Relaxed structures from a DFT study of these cases:
- (cyclopentadienyl)tris(dimethylamido)hafnium adsorbed on a full inhibitor layer of CF3COOH (bound by CF3COOH + OH* → C2O2F3* + H2O; 4.2 per nm²) on amorphous HfO2 with 6.7 OH per nm²
- the reaction [C2F3O2]* + HfCp(NMe2)3 → NMe2* + [C2F3O2]Hf(C5H5)(NMe2)2* (HfCp(NMe2)3 = (cyclopentadienyl)tris(dimethylamido)hafnium) at a full inhibitor layer of CF3COOH (bound by CF3COOH + OH* → C2O2F3* + H2O; 4.2 per nm²) on amorphous HfO2 with 6.7 OH per nm²
- the reaction O-H* + HfCp(NMe2)3 → O-Hf(C5H5)(NMe2)2* + HNMe2 (HfCp(NMe2)3 = (cyclopentadienyl)tris(dimethylamido)hafnium) at a full inhibitor layer of CF3COOH (bound by CF3COOH + OH* → C2O2F3* + H2O; 4.2 per nm²) on amorphous HfO2 with 6.7 OH per nm²
- (cyclopentadienyl)tris(dimethylamido)hafnium adsorbed on a full inhibitor layer of CF3COOH (bound by CF3COOH + OH* → C2O2F3* + H2O; 4.2 per nm²), less one molecule per cell, on amorphous HfO2 with 6.7 OH per nm²
- the reaction O-H* + HfCp(NMe2)3 → O-Hf(C5H5)(NMe2)2* + HNMe2 (HfCp(NMe2)3 = (cyclopentadienyl)tris(dimethylamido)hafnium) at a full inhibitor layer of CF3COOH (bound by CF3COOH + OH* → C2O2F3* + H2O; 4.2 per nm²), less one molecule per cell, on amorphous HfO2 with 6.7 OH per nm²
- the reaction [C2F3O2]* + HfCp(NMe2)3 → NMe2* + [C2F3O2]Hf(C5H5)(NMe2)2* (HfCp(NMe2)3 = (cyclopentadienyl)tris(dimethylamido)hafnium) at a full inhibitor layer of CF3COOH (bound by CF3COOH + OH* → C2O2F3* + H2O; 4.2 per nm²), less one molecule per cell, on amorphous HfO2 with 6.7 OH per nm²

They can include metastable forms and reference structures, such as a clean host or a free molecule. Learned potentials proposed many of the starting structures, and made any amorphous part.

A slab (C21F15H32Hf29N3O68), relaxed in r2SCAN+rVV10 with the first 49 atoms held:
168
Lattice="11.0452 0 0 -0.3012 10.8186 0 0 0 32.5" pbc="T T F"
H 3.936 6.808 6
O 4.147 7.473 6.655
H 0.503 1.544 7.021
H 2.618 3.776 7.005
O 1.034 0.885 7.479
O 1.971 3.436 7.627
H 6.892 8.544 7.691
O 1.544 9.102 7.869
O 9.528 8.735 8.066
Hf 3.057 7.979 8.209
H 4.377 10.627 8.22
O 2.018 6.307 8.3
O 4.565 9.685 8.312
O 6.901 8.257 8.61
Hf -0.088 9.996 8.559
O 10.165 4.413 8.75
Hf 2.333 1.742 8.914
O 4.261 1.958 8.916
Hf 1.026 4.792 8.981
H 6.879 6.044 8.958
O 9.872 0.572 9.287
O 6.962 5.309 9.578
O 7.571 2.533 9.751
Hf 8.725 8.243 9.782
O 1.72 0.124 9.932
Hf 5.617 9.168 10.042
O 1.548 3.061 10.13
Hf 8.717 4.309 10.109
O 3.958 7.954 10.117
Hf 5.618 2.347 10.356
O 9.403 6.454 10.389
O 10.53 9.066 10.431
O 5.564 0.263 10.567
Hf 8.797 1.012 10.78
O 7.66 9.826 10.836
O 0.983 5.385 10.872
O 5.046 4.194 10.951
O 6.887 7.56 10.973
O 9.74 2.813 11.216
Hf 6.206 5.764 11.69
O 1.466 8.172 11.661
Hf 0.733 10.249 11.7
Hf -0.152 6.857 11.828
Hf 0.517 3.438 11.92
O 7.726 4.499 11.956
O 4.279 2.079 12.061
O 6.846 1.814 12.203
Hf 3.387 7.977 12.179
O 5.192 9.052 12.168
O 10.001 0.195 12.225
O 1.043 1.492 12.36
O 4.173 6.132 12.357
O 10.268 5.05 12.57
O 2.826 10.176 12.583
Hf 5.192 0.315 12.693
Hf 4.017 3.963 12.761
O 9.372 8.111 12.778
Hf 7.351 8.708 12.791
O 2.067 4.101 13.222
O 6.789 6.851 13.462
Hf 7.447 3.164 13.574
O 5.781 4.369 13.572
O 6.654 10.45 13.645
O 0.421 9.904 13.685
O 0.386 6.861 13.91
Hf 10.758 1.058 13.976
O -0.046 3.137 14.067
O 8.82 1.74 14.178
O 2.889 8.081 14.215
Hf 10.31 5.12 14.542
O 4.345 0.259 14.645
O 3.836 3.088 14.748
Hf 10.09 8.605 14.725
Hf 2.238 10.027 14.653
O 8.343 4.696 14.773
O 7.887 8.646 14.912
O 6.439 1.974 15.003
H 5.744 4.973 14.993
O 1.634 1.163 15.083
Hf 1.808 3.211 15.114
Hf 7.924 0.287 15.3
Hf 7.541 6.599 15.324
O 9.57 10.515 15.261
Hf 1.758 6.93 15.508
O 9.55 6.779 15.602
O 0.91 4.979 15.709
O 0.818 8.707 15.805
O 5.957 5.39 15.901
O 3.407 5.871 15.856
Hf 4.718 1.753 15.957
O 10.605 2.399 16.521
O 3.108 9.394 16.659
O 6.255 0.162 16.857
O 8.453 1.838 16.899
O 2.946 3.221 17.006
C 9.496 2.525 17.053
Hf 4.374 4.933 17.177
O 5.48 3.13 17.4
H 6.446 3.2 17.386
O 7.231 7.18 17.408
O 7.863 10.077 17.431
O 3.656 0.623 17.512
C 3.157 10.206 17.602
O 1.439 6.837 17.691
C 6.789 10.578 17.749
H 2.544 2.903 17.827
F 8.114 4.335 17.772
F 10.249 4.609 17.992
C 9.284 3.694 18.056
C 6.663 6.735 18.423
O 5.598 6.072 18.493
C 1.906 6.194 18.638
O 2.964 5.506 18.678
H 1.221 1.055 18.779
C 2.875 9.625 19.009
F 1.557 9.404 19.127
F 3.5 8.442 19.154
C 6.444 10.78 19.233
H 0.798 2.691 19.296
F 9.191 3.253 19.312
F 5.917 0.991 19.395
H 2.463 2.079 19.538
C 1.401 1.807 19.564
F 8.176 8.033 19.734
F 5.844 9.667 19.694
C 7.368 6.981 19.786
F 7.842 0.175 19.95
F 0.009 6.947 19.88
C 1.119 6.231 19.974
F 3.261 10.433 19.981
F 8.106 5.895 20.079
H 10.383 10.751 20.154
F 0.789 4.98 20.343
H 4.703 3.606 20.448
H 10.007 1.463 20.739
F 6.481 7.155 20.761
C 10.797 0.72 20.914
N 1.082 1.294 20.873
F 1.888 6.75 20.942
H 3.084 4.063 20.995
C 4.049 3.682 21.335
H 5.943 1.94 21.648
H 1.372 9.532 21.8
H 10.605 0.256 21.886
N 3.91 2.397 21.981
H 4.496 4.446 21.994
C 5.194 1.912 22.449
H 10.588 3.61 22.355
H 2.834 8.797 22.474
Hf 2.097 1.681 22.602
C 1.937 9.385 22.721
H 5.111 0.881 22.798
H 1.842 4.853 22.97
C 0.221 3.336 23.15
H 5.589 2.525 23.275
N 2.294 10.658 23.314
H 1.329 8.772 23.404
C 1.435 3.986 23.468
C 0.063 2.249 24.039
H 10.283 1.552 24.055
H 3.914 9.867 24.411
C 2.025 3.305 24.562
C 3.003 10.466 24.561
C 1.177 2.232 24.914
H 3.616 0.603 24.992
H 2.962 3.561 25.034
H 2.39 9.942 25.31
H 1.346 1.518 25.706

A slab (C21F15H32Hf29N3O68), relaxed in r2SCAN+rVV10 with the first 49 atoms held:
168
Lattice="11.0452 0 0 -0.3012 10.8186 0 0 0 32.5" pbc="T T F"
H 3.936 6.808 6
O 4.147 7.473 6.655
H 0.503 1.544 7.021
H 2.618 3.776 7.005
O 1.034 0.885 7.479
O 1.971 3.436 7.627
H 6.892 8.544 7.691
O 1.544 9.102 7.869
O 9.528 8.735 8.066
Hf 3.057 7.979 8.209
H 4.377 10.627 8.22
O 2.018 6.307 8.3
O 4.565 9.685 8.312
O 6.901 8.257 8.61
Hf -0.088 9.996 8.559
O 10.165 4.413 8.75
Hf 2.333 1.742 8.914
O 4.261 1.958 8.916
Hf 1.026 4.792 8.981
H 6.879 6.044 8.958
O 9.872 0.572 9.287
O 6.962 5.309 9.578
O 7.571 2.533 9.751
Hf 8.725 8.243 9.782
O 1.72 0.124 9.932
Hf 5.617 9.168 10.042
O 1.548 3.061 10.13
Hf 8.717 4.309 10.109
O 3.958 7.954 10.117
Hf 5.618 2.347 10.356
O 9.403 6.454 10.389
O 10.53 9.066 10.431
O 5.564 0.263 10.567
Hf 8.797 1.012 10.78
O 7.66 9.826 10.836
O 0.983 5.385 10.872
O 5.046 4.194 10.951
O 6.887 7.56 10.973
O 9.74 2.813 11.216
Hf 6.206 5.764 11.69
O 1.466 8.172 11.661
Hf 0.733 10.249 11.7
Hf -0.152 6.857 11.828
Hf 0.517 3.438 11.92
O 7.726 4.499 11.956
O 4.279 2.079 12.061
O 6.846 1.814 12.203
Hf 3.387 7.977 12.179
O 5.192 9.052 12.168
O 10 0.193 12.225
O 1.04 1.49 12.357
O 4.171 6.131 12.357
O 10.268 5.051 12.569
O 2.828 10.179 12.584
Hf 5.189 0.314 12.694
Hf 4.016 3.964 12.761
O 9.372 8.11 12.777
Hf 7.351 8.709 12.791
O 2.067 4.096 13.225
O 6.785 6.853 13.458
Hf 7.45 3.162 13.573
O 5.782 4.364 13.57
O 0.418 9.902 13.685
O 6.651 10.45 13.651
O 0.387 6.863 13.911
Hf 10.756 1.057 13.975
O -0.048 3.137 14.061
O 8.817 1.732 14.176
O 2.884 8.08 14.21
Hf 10.313 5.122 14.54
O 4.351 0.259 14.653
Hf 10.09 8.603 14.726
Hf 2.236 10.031 14.654
O 3.834 3.094 14.756
O 8.347 4.694 14.77
O 7.89 8.645 14.908
O 6.443 1.972 15.008
H 5.746 4.963 14.99
O 1.637 1.16 15.072
Hf 1.803 3.207 15.121
Hf 7.922 0.284 15.307
Hf 7.54 6.595 15.317
O 9.569 10.515 15.264
Hf 1.762 6.931 15.513
O 9.55 6.777 15.601
O 0.917 4.983 15.705
O 0.819 8.707 15.81
O 5.96 5.38 15.896
O 3.418 5.888 15.868
Hf 4.72 1.762 15.96
O 10.641 2.409 16.496
O 3.12 9.376 16.634
O 6.276 0.218 16.924
O 8.493 1.847 16.889
C 9.539 2.528 17.046
O 2.945 3.225 17.017
Hf 4.382 4.934 17.18
O 5.485 3.134 17.402
H 6.45 3.206 17.396
O 7.213 7.183 17.379
O 7.869 10.076 17.446
O 3.658 0.606 17.488
C 3.253 10.177 17.575
O 1.467 6.837 17.706
H 2.543 2.896 17.836
F 8.16 4.313 17.828
C 6.845 10.66 17.792
F 10.298 4.604 18.001
C 9.343 3.68 18.074
C 6.694 6.712 18.408
O 5.654 6.017 18.506
H 0.934 0.116 18.617
O 3.011 5.536 18.703
C 1.964 6.243 18.67
H 10.471 0.951 18.953
F 4.132 8.506 18.994
C 3.272 9.547 18.985
C 6.966 0.212 19.28
F 9.289 3.216 19.323
F 2.064 9.075 19.297
C 0.222 0.355 19.423
F 6.064 1.176 19.445
H 1.03 2.852 19.409
H 2.506 1.834 19.463
F 8.309 7.98 19.6
C 7.432 6.994 19.744
F 8.129 0.637 19.775
H 10.523 10.231 19.755
F 3.637 10.414 19.914
C 1.629 2.173 20.045
C 1.241 6.372 20.038
F 0.183 7.169 19.968
F 6.288 9.953 19.98
F 8.095 5.887 20.118
F 0.829 5.159 20.443
N 0.858 1.049 20.519
F 6.569 7.307 20.709
H 2.017 2.773 20.875
F 2.086 6.844 20.961
H 10.27 3.659 21.513
H 8.875 10.017 21.699
H 9.466 8.359 21.792
H 8.504 1.698 21.975
H 2.415 10.336 22.065
H 4.036 0.664 22.334
C 10.196 3.077 22.417
C 9.364 9.294 22.359
Hf 0.442 0.903 22.543
C 9.267 2.035 22.661
C 3.207 0.134 22.824
N 10.657 9.772 22.802
H 0.448 7.851 23.068
H 8.684 9.094 23.203
N 2.262 1.056 23.436
C -0.03 3.203 23.556
C 0.264 8.779 23.629
H 3.34 10.271 23.57
H 0.787 3.899 23.671
C 9.501 1.533 23.964
H 1.222 9.147 23.999
H 3.756 2.409 24.062
H 8.964 0.726 24.439
C 2.912 1.829 24.466
C 10.59 2.243 24.512
H 10.692 8.512 24.5
H 2.219 2.524 24.935
H 3.323 1.179 25.253
H -0.02 2.076 25.485

A slab (C21F15H32Hf29N3O68), relaxed in r2SCAN+rVV10 with the first 49 atoms held:
168
Lattice="11.0452 0 0 -0.3012 10.8186 0 0 0 32.5" pbc="T T F"
H 3.936 6.808 6
O 4.147 7.473 6.655
H 0.503 1.544 7.021
H 2.618 3.776 7.005
O 1.034 0.885 7.479
O 1.971 3.436 7.627
H 6.892 8.544 7.691
O 1.544 9.102 7.869
O 9.528 8.735 8.066
Hf 3.057 7.979 8.209
H 4.377 10.627 8.22
O 2.018 6.307 8.3
O 4.565 9.685 8.312
O 6.901 8.257 8.61
Hf -0.088 9.996 8.559
O 10.165 4.413 8.75
Hf 2.333 1.742 8.914
O 4.261 1.958 8.916
Hf 1.026 4.792 8.981
H 6.879 6.044 8.958
O 9.872 0.572 9.287
O 6.962 5.309 9.578
O 7.571 2.533 9.751
Hf 8.725 8.243 9.782
O 1.72 0.124 9.932
Hf 5.617 9.168 10.042
O 1.548 3.061 10.13
Hf 8.717 4.309 10.109
O 3.958 7.954 10.117
Hf 5.618 2.347 10.356
O 9.403 6.454 10.389
O 10.53 9.066 10.431
O 5.564 0.263 10.567
Hf 8.797 1.012 10.78
O 7.66 9.826 10.836
O 0.983 5.385 10.872
O 5.046 4.194 10.951
O 6.887 7.56 10.973
O 9.74 2.813 11.216
Hf 6.206 5.764 11.69
O 1.466 8.172 11.661
Hf 0.733 10.249 11.7
Hf -0.152 6.857 11.828
Hf 0.517 3.438 11.92
O 7.726 4.499 11.956
O 4.279 2.079 12.061
O 6.846 1.814 12.203
Hf 3.387 7.977 12.179
O 5.192 9.052 12.168
O 10.005 0.195 12.222
O 1.045 1.493 12.359
O 4.173 6.133 12.357
O 10.268 5.05 12.568
O 2.829 10.178 12.584
Hf 5.189 0.313 12.694
Hf 4.015 3.963 12.761
O 9.373 8.111 12.776
Hf 7.35 8.705 12.792
O 2.065 4.103 13.225
O 6.788 6.849 13.461
Hf 7.447 3.166 13.572
O 5.778 4.365 13.574
O 6.653 10.448 13.646
O 0.423 9.904 13.684
O 0.387 6.859 13.91
Hf 10.76 1.059 13.974
O -0.047 3.137 14.067
O 8.822 1.742 14.174
O 2.891 8.083 14.219
Hf 10.31 5.12 14.54
O 4.348 0.261 14.65
O 3.833 3.084 14.746
Hf 10.09 8.604 14.723
Hf 2.239 10.029 14.656
O 8.343 4.699 14.768
O 7.889 8.64 14.909
O 6.445 1.973 15.008
H 5.741 4.975 14.995
O 1.634 1.162 15.08
Hf 1.805 3.211 15.118
Hf 7.924 0.291 15.298
Hf 7.542 6.597 15.327
O 9.569 10.515 15.253
Hf 1.755 6.928 15.511
O 9.553 6.779 15.604
O 0.906 4.979 15.713
O 0.818 8.707 15.805
O 5.954 5.394 15.901
O 3.405 5.87 15.857
Hf 4.722 1.761 15.955
O 10.62 2.402 16.525
O 3.098 9.427 16.671
O 6.268 0.164 16.88
O 8.469 1.839 16.896
O 2.946 3.226 17.006
C 9.511 2.525 17.059
Hf 4.371 4.938 17.182
O 5.484 3.139 17.396
H 6.45 3.212 17.391
O 7.227 7.182 17.41
O 7.885 10.065 17.399
O 3.659 0.656 17.523
C 3.15 10.241 17.611
F 8.154 4.367 17.742
O 1.459 6.851 17.697
C 6.823 10.575 17.747
H 2.551 2.898 17.826
C 9.291 3.687 18.071
F 10.284 4.572 18.067
C 6.658 6.738 18.424
O 5.588 6.082 18.491
C 1.914 6.206 18.649
O 2.966 5.509 18.691
C 2.875 9.669 19.022
H 1.389 1.189 19.063
F 1.562 9.434 19.15
F 3.521 8.501 19.182
C 6.537 10.785 19.241
H 0.661 2.781 19.333
F 9.122 3.23 19.312
F 6.083 1.046 19.433
C 1.403 2.069 19.728
H 2.392 2.54 19.663
F 8.206 7.996 19.734
F 5.879 9.712 19.718
F -0.061 6.854 19.824
C 7.358 6.977 19.791
F 7.966 0.106 19.924
C 1.121 6.273 19.983
F 3.249 10.501 19.981
H 4.651 3.299 20.117
F 8.048 5.867 20.109
F 0.929 5.041 20.472
H 10.968 0.051 20.589
F 6.467 7.199 20.754
H 10.073 1.547 20.904
F 1.817 6.973 20.892
N 1.139 1.704 21.098
H 4.384 1.818 21.055
C 4.631 2.879 21.14
C 10.948 0.957 21.214
H 4.131 5.458 21.161
H 5.659 2.951 21.531
N 3.679 3.571 21.987
C 4.07 4.955 22.137
H 10.783 0.636 22.246
H 1.73 10.051 22.231
H 3.39 9.514 22.532
H 5.065 5.042 22.602
Hf 2.216 2.347 22.719
H 3.357 5.506 22.749
H 10.278 3.41 22.97
C 2.55 10.09 22.952
N 3.23 0.641 23.217
H 1.092 5.327 23.169
C 0.095 3.392 23.621
H 5.234 0.209 23.735
C 1.079 4.4 23.723
H 2.228 9.565 23.867
C 4.342 0.714 24.139
H 4.618 1.756 24.333
C 0.46 2.34 24.494
H 10.963 1.417 24.646
C 2.044 3.979 24.672
H 2.929 4.525 24.962
H 4.114 0.241 25.109
C 1.662 2.708 25.149
H 2.198 2.109 25.871

A slab (C10F15H9Hf28O68), relaxed in r2SCAN+rVV10 with the first 49 atoms held:
130
Lattice="11.0452 0 0 -0.3012 10.8186 0 0 0 27.5" pbc="T T F"
H 3.936 6.808 6
O 4.147 7.473 6.655
H 0.503 1.544 7.021
H 2.618 3.776 7.005
O 1.034 0.885 7.479
O 1.971 3.436 7.627
H 6.892 8.544 7.691
O 1.544 9.102 7.869
O 9.528 8.735 8.066
Hf 3.057 7.979 8.209
H 4.377 10.627 8.22
O 2.018 6.307 8.3
O 4.565 9.685 8.312
O 6.901 8.257 8.61
Hf -0.088 9.996 8.559
O 10.165 4.413 8.75
Hf 2.333 1.742 8.914
O 4.261 1.958 8.916
Hf 1.026 4.792 8.981
H 6.879 6.044 8.958
O 9.872 0.572 9.287
O 6.962 5.309 9.578
O 7.571 2.533 9.751
Hf 8.725 8.243 9.782
O 1.72 0.124 9.932
Hf 5.617 9.168 10.042
O 1.548 3.061 10.13
Hf 8.717 4.309 10.109
O 3.958 7.954 10.117
Hf 5.618 2.347 10.356
O 9.403 6.454 10.389
O 10.53 9.066 10.431
O 5.564 0.263 10.567
Hf 8.797 1.012 10.78
O 7.66 9.826 10.836
O 0.983 5.385 10.872
O 5.046 4.194 10.951
O 6.887 7.56 10.973
O 9.74 2.813 11.215
Hf 6.206 5.764 11.69
O 1.466 8.172 11.661
Hf 0.733 10.249 11.7
Hf -0.152 6.857 11.828
Hf 0.517 3.438 11.92
O 7.726 4.499 11.956
O 4.279 2.079 12.061
O 6.846 1.814 12.203
Hf 3.387 7.977 12.179
O 5.192 9.052 12.168
O 10.002 0.194 12.225
O 1.042 1.491 12.36
O 4.171 6.133 12.356
O 10.267 5.05 12.569
O 2.827 10.176 12.582
Hf 5.187 0.314 12.694
Hf 4.017 3.964 12.759
O 9.374 8.112 12.778
Hf 7.35 8.708 12.792
O 2.066 4.102 13.218
O 6.791 6.85 13.459
Hf 7.448 3.163 13.573
O 5.782 4.371 13.569
O 6.65 10.448 13.647
O 0.422 9.906 13.687
O 0.392 6.857 13.907
Hf 10.757 1.056 13.979
O -0.047 3.136 14.064
O 8.818 1.737 14.175
O 2.895 8.085 14.222
Hf 10.312 5.118 14.541
O 4.343 0.26 14.647
O 3.836 3.091 14.743
Hf 10.092 8.605 14.724
Hf 2.239 10.025 14.658
O 8.347 4.691 14.781
O 7.887 8.642 14.913
O 6.437 1.977 15.001
H 5.751 4.977 14.978
O 1.639 1.162 15.08
Hf 1.807 3.21 15.109
Hf 7.917 0.289 15.302
Hf 7.549 6.598 15.323
O 9.563 10.512 15.261
Hf 1.758 6.925 15.509
O 9.558 6.779 15.596
O 0.912 4.975 15.706
O 3.412 5.87 15.843
O 0.82 8.703 15.804
O 5.964 5.392 15.889
Hf 4.714 1.757 15.955
O 10.617 2.362 16.502
O 3.082 9.449 16.696
O 6.224 0.177 16.856
O 8.461 1.822 16.889
C 9.514 2.493 17.048
O 2.948 3.233 17.001
Hf 4.388 4.939 17.164
O 5.479 3.129 17.4
H 6.445 3.187 17.408
O 7.269 7.152 17.413
O 7.822 10.079 17.435
O 3.602 0.688 17.534
C 3.07 10.276 17.627
O 1.449 6.821 17.694
H 2.573 2.887 17.82
C 6.742 10.571 17.751
F 8.12 4.216 17.942
F 10.249 4.595 17.943
C 9.34 3.63 18.09
C 6.687 6.718 18.424
O 5.618 6.061 18.484
C 1.918 6.165 18.632
O 3.002 5.515 18.67
F 1.321 9.58 19.025
C 2.649 9.743 19.017
C 6.362 10.715 19.234
F 9.411 3.157 19.333
F 3.219 8.553 19.259
F 5.9 0.969 19.437
F 5.661 9.621 19.597
F 8.167 8.044 19.738
F -0.048 6.752 19.848
C 7.369 6.985 19.795
C 1.111 6.117 19.953
F 2.976 10.578 19.998
F 7.439 10.803 19.997
F 8.108 5.911 20.116
F 0.872 4.837 20.281
F 6.464 7.168 20.752
F 1.819 6.673 20.942

A slab (C21F15H32Hf29N3O68), relaxed in r2SCAN+rVV10 with the first 49 atoms held:
168
Lattice="11.0452 0 0 -0.3012 10.8186 0 0 0 32.5" pbc="T T F"
H 3.936 6.808 6
O 4.147 7.473 6.655
H 0.503 1.544 7.021
H 2.618 3.776 7.005
O 1.034 0.885 7.479
O 1.971 3.436 7.627
H 6.892 8.544 7.691
O 1.544 9.102 7.869
O 9.528 8.735 8.066
Hf 3.057 7.979 8.209
H 4.377 10.627 8.22
O 2.018 6.307 8.3
O 4.565 9.685 8.312
O 6.901 8.257 8.61
Hf -0.088 9.996 8.559
O 10.165 4.413 8.75
Hf 2.333 1.742 8.914
O 4.261 1.958 8.916
Hf 1.026 4.792 8.981
H 6.879 6.044 8.958
O 9.872 0.572 9.287
O 6.962 5.309 9.578
O 7.571 2.533 9.751
Hf 8.725 8.243 9.782
O 1.72 0.124 9.932
Hf 5.617 9.168 10.042
O 1.548 3.061 10.13
Hf 8.717 4.309 10.109
O 3.958 7.954 10.117
Hf 5.618 2.347 10.356
O 9.403 6.454 10.389
O 10.53 9.066 10.431
O 5.564 0.263 10.567
Hf 8.797 1.012 10.78
O 7.66 9.826 10.836
O 0.983 5.385 10.872
O 5.046 4.194 10.951
O 6.887 7.56 10.973
O 9.74 2.813 11.216
Hf 6.206 5.764 11.69
O 1.466 8.172 11.661
Hf 0.733 10.249 11.7
Hf -0.152 6.857 11.828
Hf 0.517 3.438 11.92
O 7.726 4.499 11.956
O 4.279 2.079 12.061
O 6.846 1.814 12.203
Hf 3.387 7.977 12.179
O 5.192 9.052 12.168
O 9.993 0.139 12.2
O 1.017 1.484 12.31
O 4.15 6.124 12.356
O 10.312 5.038 12.634
O 2.834 10.172 12.607
Hf 5.169 0.304 12.697
Hf 4.02 3.969 12.76
O 9.402 8.083 12.771
Hf 7.367 8.749 12.765
O 2.056 4.073 13.221
O 6.729 6.931 13.43
Hf 7.45 3.193 13.567
O 5.768 4.354 13.588
O 6.631 10.471 13.639
O 0.44 9.887 13.668
Hf 10.736 1.038 13.908
O 0.443 6.826 13.95
O 8.819 1.724 14.126
O -0.043 3.099 14.129
O 2.997 8.089 14.301
O 8.283 4.832 14.601
Hf 10.299 5.076 14.644
O 4.356 0.318 14.685
Hf 10.176 8.572 14.711
Hf 2.226 10.042 14.687
O 3.789 3.136 14.77
O 7.982 8.734 14.832
O 1.522 1.16 14.961
O 6.528 2.002 15.101
Hf 1.812 3.196 15.094
Hf 7.581 6.67 15.238
Hf 7.989 0.249 15.275
H 5.672 5.116 15.284
O 9.641 10.529 15.307
O 9.595 6.792 15.603
Hf 1.883 6.872 15.581
O 0.968 4.926 15.773
O 0.932 8.714 15.772
Hf 4.798 1.886 15.93
O 6.049 5.613 16.047
O 3.402 5.796 16.238
O 9.51 3.582 16.562
O 8.462 1.601 16.921
O 6.538 10.266 16.932
O 2.553 10.634 16.892
O 2.725 2.036 17.049
C 8.892 2.75 17.229
O 7.511 7.517 17.207
C 2.296 0.856 17.266
O 5.006 3.476 17.364
F 0.121 1.648 17.456
Hf 4.683 5.56 17.715
O 1.773 7.366 17.724
O 5.295 0.822 17.768
C 5.855 10.744 17.866
F 0.126 10.4 18.042
C 0.968 0.784 18.052
H 4.874 3.129 18.259
C 7.469 6.947 18.318
O 3.935 7.549 18.335
H 1.996 4.593 18.493
C 2.695 7.718 18.484
F 9.794 6.795 18.594
C 8.611 3.069 18.723
O 6.571 6.185 18.728
H 0.475 5.378 18.929
F 7.3 2.907 19.011
H 0.592 3.624 18.958
F 8.939 4.316 19.051
C 1.147 4.549 19.174
C 8.702 7.25 19.213
F 1.135 1.183 19.312
F 6.259 8.898 19.32
C 6.119 10.226 19.299
O 4.097 4.936 19.442
F 8.858 8.565 19.385
F 9.295 2.233 19.515
F 2.457 9.817 19.547
H 3.684 1.68 19.726
F 7.248 10.787 19.747
C 2.269 8.498 19.751
F 0.989 8.301 20.05
F 5.131 10.535 20.122
F 8.611 6.675 20.413
N 1.582 4.591 20.553
H 6.169 5.23 20.681
C 3.781 1.957 20.764
F 3.018 8.157 20.797
H 5.042 7.215 20.874
H 5.964 2.322 20.978
H -0.056 3.395 21.173
Hf 3.5 4.389 21.316
H 10.718 5.137 21.293
C 4.981 2.298 21.424
C 0.436 4.352 21.412
H 1.682 1.848 21.507
N 5.802 5.408 21.613
C 2.725 2.038 21.702
C 5.633 6.867 21.715
H 6.599 7.383 21.708
H 1.463 6.676 22.08
H 7.055 3.906 22.404
H 0.729 4.33 22.463
H 7.732 5.542 22.491
C 6.814 4.953 22.576
H 5.102 7.104 22.636
C 4.667 2.585 22.771
C 3.274 2.426 22.942
N 3.007 5.557 22.967
C 1.99 6.591 23.026
H 2.423 7.574 23.268
H 5.369 2.862 23.541
H 6.431 5.066 23.591
H 1.252 6.369 23.814
H 2.724 2.59 23.856
H 4.372 4.672 24.316
C 3.608 5.447 24.28
H 4.079 6.392 24.598
H 2.854 5.209 25.049
